Relaxed structures: amorphous SiO2/HfO2 with an oxide layer of 75% W and 25% Te

Each slab has the added oxide between SiO2 below and HfO2 above. Learned potentials melted, quenched and relaxed it. DFT then relaxed only its middle, for up to 12 steps.

A slab (Hf24O118Si24Te2W6), relaxed in r2SCAN:
174
Lattice="10.5 0 0 0 10.5 0 0 0 30" pbc="T T F"
O 7.008 1.477 5.045
O 7.602 4.289 5.077
O 7.91 9.407 5.13
O 3.692 1.853 5.245
O 3.615 4.779 5.345
O 8.846 6.849 5.303
O 2.352 7.379 5.42
O 5.194 10.15 5.449
O 0.074 8.82 5.653
O 2.514 9.981 5.747
Si 6.789 10.482 5.689
Si 7.038 2.917 5.814
Si 7.943 5.652 5.95
Si 9.007 8.393 5.856
Si 3.836 0.393 5.999
Si 3.943 3.288 5.999
Si 1.629 8.667 6.141
Si 2.973 6.073 6.168
O 6.534 6.389 6.262
O 5.534 3.272 6.355
O 1.665 5.462 6.919
O 8.116 2.613 6.98
O 2.869 3.189 7.229
O 4.109 6.675 7.174
O 8.678 5.124 7.314
O 6.96 10.434 7.31
O 0.127 3.354 7.533
O 8.649 8.45 7.454
O 3.984 0.674 7.604
Si 5.672 6.67 7.593
Si 1.584 4.051 7.697
Si 9.042 3.619 7.828
O 1.655 8.47 7.767
Si 7.398 9.168 8.23
O 6.181 8.06 8.289
O 5.913 5.393 8.561
Si 3.648 1.256 9.049
Si 1.292 9.707 8.978
O 10.259 10.003 9.02
O 2.091 0.723 9.096
O 4.439 2.774 9.226
O 1.798 4.166 9.312
O 8.882 3.746 9.418
Si 5.23 4.228 9.567
O 7.379 9.583 9.775
O 7.955 1.557 10.236
O 4.302 0.435 10.313
O 4.088 5.12 10.311
O 1.899 8.963 10.35
O 6.484 3.772 10.541
Si 2.485 4.987 10.507
Si 7.966 3.116 10.552
O 1.66 6.358 10.611
Si 7.57 0.17 10.91
Si 1.425 7.789 11.301
Si 4.692 0.708 11.84
O 10.379 7.948 11.798
O 6.303 0.538 11.891
O 8.727 10.08 11.853
O 8.802 3.305 11.983
O 2.328 4.234 11.95
O 3.993 2.125 12.292
Si 9.165 8.697 12.504
O 7.89 7.669 12.568
O 1.294 2.052 12.732
O 2.273 7.71 12.703
Si 2.712 2.942 12.828
O 4.177 10.193 13.024
Te 10.107 2.828 13.284
O 6.502 5.278 13.439
O 5.195 7.78 13.361
O 9.466 1.199 13.772
W 6.767 6.893 13.864
O 0.629 6.059 14.146
Si 2.006 7.003 14.106
O 9.512 9.111 14.071
Si 4.945 9.259 14.071
O 2.939 3.37 14.388
O 3.191 5.934 14.518
O 6.434 9.628 14.64
O 8.639 6.574 14.743
O 1.788 8.094 15.276
W 9.015 10.396 15.338
W 9.935 5.702 15.563
O 4.236 9.084 15.558
O 7.857 1.316 15.697
O 6.439 7.06 15.654
O 8.963 4.192 15.779
W 2.758 4.599 15.856
O 1.011 4.304 16.044
O 10.424 0.294 16.243
O 8.194 9.284 16.517
Hf 6.172 8.858 16.569
O 2.615 6.15 16.909
Hf 2.879 8.086 16.91
Hf 8.108 2.712 17.01
O 3.746 3.763 17.089
O 10.165 6.626 17.055
O 6.405 3.503 17.303
O 4.783 7.59 17.496
O 5.499 0.187 17.552
O 10.051 3.134 17.927
O 7.96 1.55 18.618
O 1.571 8.366 18.56
O 1.869 1.483 18.815
Hf 5.225 3.864 18.782
O 6.399 5.591 18.974
O 6.415 8.868 19.027
Te 0.294 0.449 19.061
O 1.085 5.219 19.068
O 9.261 8.696 19.099
O 3.865 9.191 19.136
O 9.131 5.311 19.179
O 3.908 5.442 19.198
Hf 10.402 7.112 19.179
W 5.147 0.05 19.285
O 4.513 1.829 19.286
Hf 5.186 7.114 19.424
W 10.354 3.849 19.518
O 10.087 1.922 20.087
O 6.649 3.485 20.344
Hf 7.961 1.824 20.549
O 6.446 0.302 20.566
Hf 2.796 1.922 20.606
Hf 2.517 5.346 20.603
Hf 7.63 5.386 20.606
Hf 2.423 8.77 20.596
Hf 7.907 8.81 20.552
O 1.363 3.531 20.716
O 1.167 10.37 20.664
O 1.278 7.1 20.764
O 6.587 7.156 20.93
O 9.102 7.057 21.025
O 3.817 7.195 21.033
O 8.911 0.017 21.113
O 3.793 0.131 21.063
O 3.822 3.627 21.052
O 9.09 3.76 21.055
O 7.904 1.849 22.732
O 2.654 1.866 22.732
O 7.904 5.35 22.726
O 2.655 5.36 22.725
O 2.654 8.868 22.729
O 7.904 8.853 22.73
O 5.184 1.857 22.925
O 10.433 1.859 22.927
O 5.183 5.357 22.921
O 10.433 5.357 22.927
O 5.183 8.86 22.923
O 10.431 8.862 22.929
Hf 4.067 0.109 23.214
Hf 9.317 0.109 23.216
Hf 4.068 3.608 23.21
Hf 9.319 3.606 23.213
Hf 4.071 7.109 23.207
Hf 9.321 7.106 23.212
Hf 1.404 1.862 24.319
Hf 6.653 1.852 24.316
Hf 1.409 5.36 24.314
Hf 6.656 5.352 24.311
Hf 1.406 8.863 24.316
Hf 6.654 8.853 24.314
O 0.257 0.114 24.745
O 2.699 0.114 24.689
O 5.506 0.105 24.742
O 7.948 0.098 24.69
O 0.258 3.611 24.744
O 2.702 3.615 24.687
O 5.507 3.605 24.738
O 7.948 3.601 24.684
O 0.264 7.111 24.738
O 2.704 7.112 24.68
O 5.511 7.106 24.735
O 7.953 7.097 24.684

A slab (Hf24O118Si24Te2W6), relaxed in r2SCAN:
174
Lattice="10.5 0 0 0 10.5 0 0 0 31" pbc="T T F"
O 0.666 5.363 5.405
O 9.705 2.914 5.487
O 4.953 0.424 5.846
O 2.442 7.147 5.775
O 10.183 0.298 5.914
O 7.594 1.298 5.925
O 0.193 8.203 6.011
O 2.316 9.972 6.012
Si 10.303 4.247 6.221
Si 0.956 6.766 6.228
Si 9.18 1.547 6.264
O 4.221 5.457 6.253
O 5.508 2.968 6.381
Si 6.073 1.426 6.528
O 6.653 5.391 6.519
O 4.506 8.368 6.473
Si 0.749 9.684 6.477
Si 3.874 9.891 6.548
O 9.153 5.271 6.679
Si 3.725 6.947 6.711
Si 5.353 4.503 6.898
O 0.578 3.699 7.542
Si 7.882 5.614 7.524
O 0.909 6.389 7.828
O 9.308 1.839 7.862
O 6.154 0.969 8.093
O 0.769 9.697 8.111
O 3.804 10.355 8.113
O 7.91 7.113 8.174
O 3.369 6.848 8.307
O 5.13 4.514 8.519
Si 10.492 2.656 8.637
O 7.689 4.542 8.745
O 1.204 1.643 9.015
Si 2.011 6.292 9.013
Si 4.909 0.551 9.062
Si 0.912 0.098 9.443
Si 6.319 4.806 9.596
O 4.404 1.956 9.72
O 2.217 4.833 9.733
Si 7.79 7.188 9.808
O 9.876 3.172 10.042
O 6.399 6.357 10.127
O 9.951 10.471 10.122
O 1.485 7.262 10.205
O 7.941 8.692 10.337
O 5.277 10.102 10.309
O 8.971 6.356 10.536
O 2.033 10.213 10.553
O 6.17 3.753 10.781
O 7.541 0.626 11.003
Si 4.936 2.741 11.037
Si 8.684 9.989 10.97
Si 2.403 4.406 11.311
Si 6.076 0.228 11.584
O 3.741 3.604 11.645
Si 10.127 3.196 11.652
O 1.22 3.446 11.827
Si 1.529 7.068 11.815
O 5.46 1.642 12.096
O 2.463 5.791 12.149
Si 9.224 6.035 12.102
Si 2.225 9.993 12.154
O 9.332 4.443 12.281
O 9.689 1.905 12.51
O 0.091 6.8 12.487
O 2.124 8.401 12.459
O 9.198 9.805 12.506
O 6.237 9.612 12.72
O 3.59 10.46 12.839
O 1.083 0.25 13.014
O 8.024 6.559 13.036
Si 10.008 0.502 13.275
O 5.719 7.382 14.01
O 6.519 4.461 14.287
Te 3.658 1.256 14.527
W 6.001 9.135 14.53
W 7.05 6.04 14.588
O 5.355 0.47 14.727
O 9.698 0.519 14.856
O 7.656 9.06 15.023
Te 2.108 8.528 15.409
O 8.655 5.839 15.538
O 2.6 10.453 15.471
O 4.153 5.082 15.623
O 0.329 8.75 15.692
O 4.938 8.866 16.028
O 4.03 2.281 16.256
O 6.537 6.569 16.341
W 9.191 10.045 16.456
O 7.806 0.47 16.78
W 4.266 4.01 16.96
O 2.738 8.099 17.128
O 8.724 8.286 17.239
W 8.208 6.57 17.346
O 5.822 4.3 17.803
W 4.271 9.15 17.875
O 10.133 10.467 17.862
O 2.943 4.519 18.024
O 9.558 5.576 17.995
O 3.318 0.081 18.071
O 5.946 9.649 18.276
O 7.237 6.449 18.836
O 3.959 8.506 19.557
O 8.176 1.125 19.776
O 1.067 3.674 19.844
O 1.187 6.187 19.846
O 1.115 1.013 19.888
O 4.556 3.508 19.945
O 8.115 4.018 19.892
O 4.517 6.068 19.855
O 1.066 9.017 19.933
O 8.191 9.056 19.923
Hf 6.17 4.857 19.977
Hf 10.017 4.943 19.967
O 4.655 0.617 20.175
Hf 2.814 4.946 20.152
Hf 6.593 10.417 20.162
Hf 9.899 10.367 20.157
Hf 2.724 10.348 20.273
O 9.618 6.539 21.174
Hf 1.062 7.611 21.324
Hf 1.085 2.397 21.419
Hf 8.145 2.525 21.352
O 6.445 6.482 21.366
Hf 4.539 7.487 21.373
Hf 8.035 7.745 21.42
Hf 4.637 2.242 21.464
O 9.829 1.276 21.649
O 2.801 1.25 21.735
O 6.502 1.303 21.672
O 2.831 6.473 21.67
O 6.232 9.035 21.703
O 2.794 3.777 21.844
O 6.325 3.798 21.799
O 9.882 3.833 21.81
O 2.895 9.004 21.825
O 9.854 9.037 21.855
O 1.083 2.653 23.506
O 4.586 2.65 23.501
O 8.085 2.654 23.501
O 1.092 7.903 23.488
O 4.586 7.902 23.499
O 8.085 7.904 23.492
O 1.091 5.178 23.691
O 4.589 5.178 23.691
O 8.089 5.181 23.689
O 1.089 10.433 23.685
O 4.59 10.429 23.698
O 8.087 10.431 23.692
Hf 2.839 4.062 23.985
Hf 6.339 4.064 23.98
Hf 9.838 4.066 23.986
Hf 2.838 9.315 23.977
Hf 6.339 9.316 23.982
Hf 9.839 9.319 23.971
Hf 1.088 1.398 25.086
Hf 4.59 1.401 25.087
Hf 8.089 1.403 25.085
Hf 4.59 6.649 25.082
Hf 1.092 6.655 25.074
Hf 8.09 6.654 25.077
O 9.84 7.949 25.442
O 2.835 0.252 25.506
O 6.341 0.253 25.513
O 9.841 0.254 25.502
O 2.838 2.695 25.461
O 6.337 2.695 25.456
O 9.832 2.699 25.463
O 2.841 5.504 25.507
O 6.34 5.503 25.505
O 9.841 5.509 25.505
O 2.833 7.947 25.452
O 6.342 7.944 25.454

A slab (Hf24O118Si24Te2W6), relaxed in r2SCAN:
174
Lattice="10.5 0 0 0 10.5 0 0 0 31" pbc="T T F"
O 9.567 7.525 5.325
O 6.724 8.22 5.303
O 1.742 6.793 5.781
O 4.538 7.1 5.824
Si 8.147 7.855 6.093
Si 5.357 8.448 6.242
Si 0.199 6.823 6.303
O 7.968 3.675 6.473
O 10.166 5.298 6.553
Si 3.17 6.574 6.553
O 4.016 9.436 6.584
O 6.979 1.038 6.766
O 5.403 3.307 6.753
O 3.407 5.007 6.804
O 7.877 6.436 6.937
O 8.493 9.266 6.875
Si 6.842 2.643 7.101
Si 8.683 5.002 7.159
O 6.141 8.973 7.599
Si 7.304 10.127 7.586
Si 4.506 4.257 7.72
O 0.11 7.643 7.705
O 3.148 7.397 7.957
Si 3.329 9.028 8.032
O 1.824 9.548 8.282
O 5.345 5.358 8.633
O 6.963 2.756 8.711
O 3.683 3.305 8.731
O 8.854 4.557 8.732
Si 0.592 8.653 8.869
O 7.638 0.006 9.113
O 4.172 9.455 9.348
O 9.391 1.949 9.358
Si 8.348 3.196 9.443
O 10.077 9.801 9.352
Si 9.017 0.409 9.877
O 0.888 7.654 10.121
Si 5.175 5.764 10.231
Si 3.717 3.174 10.346
O 8.786 7.491 10.45
O 4.311 7.125 10.573
Si 4.716 8.719 10.685
O 2.194 3.306 10.839
O 4.293 1.753 10.921
O 4.559 4.443 10.927
O 6.641 6.055 10.852
O 6.338 8.663 10.91
O 8.213 3.568 11.003
Si 10.238 6.973 11.03
O 10.268 5.35 11.087
Si 7.368 7.446 11.251
O 8.736 0.406 11.487
Si 9.492 4.138 11.828
O 4.046 9.677 11.831
Si 3.722 0.756 12.103
O 10.497 2.91 12.069
O 2.116 1.091 12.223
Si 1.586 2.654 12.187
O 10.422 7.491 12.546
O 7.792 7.456 12.813
Si 8.48 0.341 13.114
O 8.78 4.738 13.172
O 6.898 0.458 13.522
O 4.421 1.171 13.509
O 2.173 3.396 13.465
Si 9.195 7.867 13.54
O 9.145 9.467 13.639
O 6.378 3.004 13.792
O 9.196 1.538 13.933
Si 5.835 1.489 14.21
O 6.195 5.805 14.178
W 7.293 4.517 14.264
O 9.458 7.071 14.918
Si 1.986 3.812 15.031
O 3.538 4.716 14.998
O 0.307 3.102 15.097
O 1.246 5.375 15.301
W 9.896 1.699 15.748
Te 3.006 6.371 15.715
O 5.683 1.615 15.815
O 8.702 0.081 15.923
O 7.979 4.484 15.87
O 2.38 2.781 16.204
O 7.039 8.398 16.364
W 10.233 6.289 16.504
O 0.725 0.838 16.588
O 4.427 7.896 16.661
O 0.907 7.431 17.038
O 9.029 2.459 17.062
W 7.932 9.672 17.27
O 10.41 4.662 17.388
O 3.08 5.704 17.43
O 6.193 5.834 17.427
O 8.792 6.507 17.507
W 5.441 1.932 17.74
Hf 2.271 1.635 17.817
O 4.096 3.133 17.819
W 5.724 7.442 17.787
O 6.865 0.514 17.855
O 4.019 0.642 17.86
O 6.667 3.337 17.934
Hf 8.495 4.354 18.079
O 9.462 9.305 18.153
O 6.943 8.604 18.745
Hf 3.047 4.575 19.075
O 1.931 2.912 19.3
O 4.833 7.276 19.388
O 1.323 0.469 19.564
O 5.547 1.975 19.665
O 7.869 5.452 19.723
O 8.441 3.042 19.803
O 1.694 5.74 19.782
O 4.812 4.788 20.049
O 8.467 0.262 20.132
Hf 10.248 9.671 20.093
Hf 6.598 3.784 20.29
Te 3.198 9.213 20.322
O 5.048 9.942 20.447
O 1.2 8.398 20.696
Hf 7.056 9.29 20.667
O 8.918 8.223 20.781
Hf 1.54 1.694 21.351
Hf 4.926 6.353 21.441
Hf 5.003 1.289 21.538
Hf 8.687 1.735 21.512
O 3.392 2.445 21.534
Hf 8.357 6.426 21.452
Hf 1.535 6.549 21.521
O 10.406 2.72 21.631
O 6.571 7.628 21.615
O 3.466 7.828 21.58
O 6.717 2.55 21.819
O 3.001 10.463 21.803
O 10.319 0.168 21.889
O 10.199 5.734 21.921
O 6.668 5.162 21.95
O 3.186 5.395 22.036
O 6.783 0.103 22.107
O 1.466 1.252 23.64
O 4.978 1.253 23.637
O 8.471 1.259 23.637
O 1.475 6.501 23.632
O 4.97 6.504 23.635
O 8.47 6.506 23.632
O 1.472 3.972 23.828
O 4.971 3.974 23.825
O 8.471 3.979 23.832
O 1.469 9.224 23.829
O 4.971 9.226 23.834
O 8.47 9.229 23.828
Hf 3.221 5.09 24.115
Hf 6.72 5.093 24.115
Hf 10.223 5.09 24.115
Hf 3.22 10.338 24.12
Hf 6.721 10.344 24.122
Hf 10.22 10.344 24.121
Hf 1.47 2.505 25.223
Hf 4.972 2.506 25.219
Hf 8.471 2.506 25.224
Hf 1.469 7.752 25.218
Hf 4.97 7.753 25.221
Hf 8.47 7.756 25.217
O 3.223 1.209 25.59
O 6.725 1.212 25.597
O 10.218 1.21 25.598
O 3.222 3.651 25.645
O 6.718 3.655 25.644
O 10.222 3.654 25.647
O 3.221 6.457 25.59
O 6.72 6.46 25.589
O 10.223 6.46 25.586
O 3.217 8.9 25.648
O 6.721 8.902 25.647
O 10.219 8.901 25.645

A slab (Hf24O118Si24Te2W6), relaxed in r2SCAN:
174
Lattice="10.5 0 0 0 10.5 0 0 0 31" pbc="T T F"
O 8.241 4.316 5.389
O 5.349 4.508 5.521
O 0.232 5.026 5.508
O 10.277 2.437 5.91
O 2.716 5.594 5.922
O 0.695 7.567 5.978
Si 9.689 3.949 6.094
Si 6.854 4.629 6.203
O 0.072 10.287 6.157
Si 1.188 6.043 6.325
O 2.595 9.152 6.337
O 8.18 1.117 6.35
Si 3.985 4.705 6.447
O 5.634 1.477 6.57
Si 0.996 9.025 6.645
Si 9.772 1.103 6.708
O 3.477 3.138 6.685
O 6.851 6.189 6.713
O 5.046 8.304 7.15
Si 7.044 1.832 7.265
Si 4.295 1.884 7.382
O 6.988 3.467 7.355
Si 3.743 9.258 7.486
O 3.729 0.395 7.7
O 9.613 4.097 7.721
O 4.532 5.652 7.697
Si 5.669 6.847 7.652
O 0.929 5.877 7.936
O 0.747 9.041 8.256
O 9.845 1.242 8.36
O 7.288 1.22 8.761
O 4.702 2.615 8.767
Si 10.188 5.199 8.76
O 3.22 8.6 8.879
O 8.946 6.193 9.044
O 6.398 7.083 9.078
Si 8.732 1.16 9.532
Si 1.697 8.832 9.524
O 2.794 4.036 9.962
Si 7.732 6.723 10.014
Si 3.967 2.944 10.167
O 0.428 4.906 10.186
O 9.269 10.302 10.172
O 0.544 8.009 10.367
O 1.916 10.173 10.387
O 8.779 2.353 10.621
O 8.304 8.096 10.595
Si 9.68 8.878 10.797
Si 1.891 5.027 10.869
O 3.255 1.709 10.966
O 2.814 6.406 10.973
O 5.131 3.439 11.078
O 7.591 5.792 11.382
Te 1.508 1.132 11.501
O 5.16 7.783 11.856
Si 8.618 2.758 12.216
O 10.067 9.309 12.275
O 9.442 4.212 12.393
O 1.858 4.644 12.446
W 4.058 6.621 12.41
O 7.094 3.216 12.563
Si 5.528 3.55 12.616
Si 8.533 5.552 12.752
O 5.03 5.12 12.948
O 2.008 0.132 12.996
O 9.125 1.589 13.145
O 9.33 6.932 13.056
O 1.425 2.446 13.587
O 4.735 2.578 13.589
Si 9.713 8.446 13.597
O 3.26 7.346 13.77
O 7.952 5.094 14.224
W 1.286 4.307 14.269
Si 1.678 1.024 14.39
O 0.644 8.413 14.368
O 8.635 9.303 14.375
O 1.158 6.05 14.608
O 6.495 0.88 14.65
Hf 8.754 0.715 15.088
O 3.136 1.068 15.097
O 0.361 0.663 15.191
O 10.237 4.008 15.172
W 4.985 1.548 15.277
O 2.626 4.039 15.372
Si 8.589 4.135 15.442
O 8.174 2.628 15.594
O 5.544 6.181 15.696
W 1.737 7.681 15.709
O 2.86 9.042 16.028
O 5.079 3.075 16.183
O 2.867 6.455 16.396
O 8.093 7.601 16.376
O 5.065 0.425 16.744
Hf 4.101 4.867 16.815
O 8.239 5.005 16.757
W 6.886 6.354 16.851
O 0.51 7.936 16.981
O 8.59 10.429 16.953
Hf 9.197 8.703 17.798
Hf 3.678 9.826 17.764
O 5.91 4.896 17.876
O 2.229 0.505 18.147
O 6.178 7.421 18.113
O 3.172 4.915 18.47
Te 6.848 0.66 19.062
O 8.918 7.169 19.084
O 3.715 8.516 19.192
O 7.507 9.343 19.276
O 10.052 9.792 19.375
O 5.111 10.473 19.389
O 10.375 2.388 19.46
O 4.666 2.742 19.566
Hf 0.969 0.788 19.654
Hf 6.125 4.294 19.837
O 7.651 3.081 19.861
O 1.128 6.709 19.871
O 4.971 6.077 20.158
Hf 6.467 7.481 20.168
Hf 3.021 5.81 20.264
O 7.431 5.674 20.545
O 1.801 9.588 20.574
O 7.689 0.786 20.813
O 2.521 1.459 20.833
Si 1.434 8.025 20.788
Hf 9.305 6.323 20.916
Hf 9.224 2.678 20.999
Hf 3.904 9.618 21.043
Hf 8.934 9.687 21.131
W 3.893 2.617 21.204
O 2.714 4.074 21.169
O 9.991 4.481 21.467
O 2.831 7.614 21.498
O 8.008 7.94 21.472
O 5.36 8.39 21.533
O 10.235 0.848 21.577
O 10.496 8.056 21.597
O 4.878 0.99 21.682
O 5.304 3.933 21.657
O 3.901 2.676 23.264
O 9.151 2.67 23.264
O 3.9 6.171 23.263
O 9.15 6.174 23.263
O 3.899 9.67 23.262
O 9.149 9.673 23.265
O 1.181 2.671 23.46
O 6.429 2.671 23.461
O 1.179 6.167 23.46
O 6.429 6.173 23.459
O 1.177 9.67 23.46
O 6.43 9.672 23.46
Hf 0.065 0.921 23.746
Hf 5.317 0.921 23.744
Hf 0.065 4.419 23.747
Hf 5.315 4.422 23.747
Hf 0.064 7.919 23.746
Hf 5.315 7.923 23.745
Hf 2.653 2.671 24.85
Hf 2.652 6.168 24.85
Hf 7.901 6.172 24.849
Hf 2.651 9.669 24.847
Hf 7.903 2.671 24.85
Hf 7.903 9.671 24.851
O 3.949 0.923 25.215
O 9.2 0.924 25.221
O 3.949 4.424 25.222
O 9.197 4.422 25.218
O 3.95 7.921 25.22
O 9.2 7.922 25.222
O 1.508 0.921 25.273
O 6.757 0.921 25.275
O 1.506 4.419 25.276
O 6.756 4.423 25.274
O 1.508 7.919 25.27
O 6.758 7.924 25.273

A slab (Hf24O118Si24Te2W6), relaxed in r2SCAN:
174
Lattice="10.5 0 0 0 10.5 0 0 0 31" pbc="T T F"
O 6.974 1.133 5.414
O 1.548 0.157 5.639
O 4.211 0.313 5.595
O 9.504 0.503 5.604
O 8.792 3.213 5.604
Si 8.408 1.641 6.003
O 10.424 8.464 6.132
Si 5.689 0.572 6.265
Si 2.854 0.858 6.311
O 9.564 5.928 6.252
Si 0.152 10.073 6.298
O 3.076 2.492 6.386
Si 8.686 4.574 6.549
O 7.142 5.053 6.531
O 6.045 9.573 6.759
Si 9.586 7.378 7.029
O 4.683 4.481 7.148
O 8.088 7.968 7.129
O 5.433 1.809 7.302
Si 4.251 2.934 7.447
O 8.391 1.663 7.638
Si 5.97 5.375 7.595
O 5.741 6.997 7.674
Si 6.633 8.383 7.672
O 2.651 0.529 7.921
O 0.215 10.229 7.934
O 0.504 2.255 7.976
O 9.149 4.119 8.043
Si 9.465 2.589 8.44
Si 1.196 0.878 8.555
O 10.138 7.206 8.563
O 3.826 2.789 8.987
O 6.43 4.784 9.031
O 6.766 9.087 9.114
O 9.3 1.902 9.903
O 1.959 6.533 10.001
Si 0.375 6.933 9.955
O 1.236 1.072 10.156
Si 4.01 3.079 10.566
Si 6.636 4.342 10.564
O 10.177 5.609 10.591
O 0.221 8.365 10.713
Si 6.779 9.343 10.728
O 5.629 3.103 10.771
O 8.178 4.005 10.876
Si 10.44 1.576 11.021
O 6.046 0.265 11.075
O 3.181 4.443 11.057
O 3.637 1.7 11.318
O 8.3 9.233 11.282
Si 2.644 5.977 11.379
Si 9.605 4.419 11.51
O 6.007 8.217 11.599
O 0.04 3.071 11.708
O 6.139 5.337 11.739
Si 9.825 9.191 11.783
Si 4.676 0.593 11.941
O 3.832 6.942 11.854
O 10.182 0.286 11.991
O 3.873 9.664 11.971
Si 4.59 8.259 12.381
O 1.53 6.267 12.597
O 9.409 5.116 12.96
O 10.132 8.27 13.13
Si 5.794 4.781 13.237
O 5.047 1.162 13.409
O 4.582 3.753 13.373
Si 0.927 7.37 13.632
O 7.167 4.062 13.798
O 4.706 8.401 14.017
O 2.217 2.739 14.095
O 5.622 6.102 14.099
O 2.038 8.461 14.102
Si 8.466 4.892 14.226
W 3.838 2.32 14.452
O 8.18 6.373 14.962
O 0.484 6.561 15.036
O 3.268 0.448 15.067
O 9.27 4.058 15.377
Te 4.992 7.249 15.527
Te 2.235 9.56 15.714
O 3.552 5.858 15.754
O 4.226 2.999 16.021
W 9.523 6.911 16.134
O 7.445 1.411 16.268
O 10.338 1.808 16.348
O 9.631 8.599 16.323
O 3.61 8.507 16.46
W 8.247 3.071 16.632
O 6.949 9.079 16.597
O 6.886 4.088 16.743
O 1.813 3.703 17.081
W 7.178 0.005 17.541
W 3.252 5.09 17.465
W 0.911 2.255 17.68
O 9.38 6.166 17.727
O 2.049 0.899 17.782
O 4.913 5.732 17.921
O 2.104 6.325 17.919
O 5.564 0.65 18.015
O 8.923 0.353 18.079
O 9.04 3.312 18.167
O 3.227 4.45 19.277
O 0.526 2.209 19.521
O 7.167 9.912 19.553
O 7.302 4.779 19.713
O 7.254 7.257 19.678
O 0.255 4.82 19.78
O 0.261 7.34 19.828
O 3.746 9.904 19.762
O 3.74 1.931 19.872
O 7.227 1.908 19.889
Hf 5.644 6.023 19.872
O 0.282 10.202 19.944
Hf 9.023 5.936 20.012
O 3.765 7.027 19.961
Hf 8.917 0.598 20.116
Hf 5.416 0.703 20.101
Hf 1.893 6.04 20.109
Hf 2.125 0.586 20.155
Hf 7.21 3.395 21.227
O 5.343 4.495 21.198
Hf 3.685 3.337 21.281
Hf 0.258 3.423 21.293
Hf 3.79 8.539 21.302
Hf 7.209 8.518 21.268
Hf 0.256 8.653 21.322
O 8.995 4.477 21.512
O 5.54 9.725 21.529
O 8.887 9.688 21.528
O 9.185 1.963 21.636
O 2.035 4.53 21.556
O 2.068 9.698 21.612
O 1.936 1.946 21.725
O 5.593 7.175 21.712
O 8.963 7.168 21.7
O 5.48 2.014 21.764
O 1.953 7.232 21.771
O 0.259 3.104 23.407
O 3.752 3.104 23.403
O 7.263 3.102 23.406
O 0.258 8.352 23.399
O 3.755 8.352 23.398
O 7.263 8.352 23.4
O 0.256 0.576 23.601
O 3.754 0.575 23.598
O 7.26 0.574 23.596
O 0.255 5.823 23.599
O 3.758 5.824 23.599
O 7.256 5.822 23.595
Hf 2.005 1.691 23.89
Hf 5.507 1.689 23.883
Hf 9.008 1.693 23.888
Hf 2.005 6.938 23.881
Hf 5.508 6.939 23.883
Hf 9.007 6.94 23.881
Hf 0.256 4.353 24.992
Hf 3.755 4.352 24.99
Hf 7.256 4.355 24.989
Hf 0.256 9.6 24.986
Hf 3.755 9.6 24.985
Hf 7.258 9.603 24.985
O 2.005 0.246 25.416
O 5.507 0.248 25.408
O 9.006 0.25 25.415
O 2.008 3.056 25.366
O 5.503 3.057 25.354
O 9.011 3.058 25.365
O 2.005 5.5 25.413
O 5.508 5.5 25.416
O 9.002 5.501 25.413
O 2.009 8.303 25.355
O 5.507 8.307 25.354
O 9.009 8.306 25.357
